Relaxed structures: Pnnm RuSb2(110) on F-43m SiC(110)

1 cell of RuSb2(110) on 2 of SiC(110), with [001] along [1-10]; the film is strained by −2.9% and −3.9% in the plane and +1.5% along its normal. The learned potential PET-MAD placed the film on the substrate, for up to three pairs of terminations. DFT then relaxed up to 6 Å on each side of the interface, with the rest of the substrate held and the rest of the film rigid, and the same atoms of each slab alone.

The strained slab of Pnnm RuSb2(110) alone (10 Ru and 20 Sb atoms), relaxed in r2SCAN+rVV10:
30
Lattice="3.0762 0 0 0 8.7007 0 0 0 34.56" pbc="T T F"
Sb 1.261 5.455 6.591
Sb 2.8 0.853 7.365
Ru 1.261 2.813 8.223
Ru 2.799 7.07 8.168
Sb 2.799 4.658 9.162
Sb 1.261 7.651 10.261
Sb 1.262 1.752 10.646
Sb 2.798 4.747 11.932
Ru 2.8 2.316 12.763
Ru 1.261 6.667 12.76
Sb 2.8 8.586 13.588
Sb 1.262 2.851 14.846
Sb 1.261 5.629 15.196
Sb 2.798 8.592 16.451
Ru 1.261 1.812 17.28
Ru 2.8 6.162 17.283
Sb 2.8 3.731 18.108
Sb 1.262 6.697 19.366
Sb 1.261 0.774 19.715
Sb 2.798 3.737 20.971
Ru 2.8 1.307 21.802
Ru 1.261 5.657 21.799
Sb 2.8 7.576 22.628
Sb 1.263 1.882 23.912
Sb 1.264 4.679 24.302
Sb 2.803 7.671 25.404
Ru 1.265 0.829 26.32
Ru 2.801 5.273 26.388
Sb 2.804 2.79 27.158
Sb 1.265 6.821 28.034
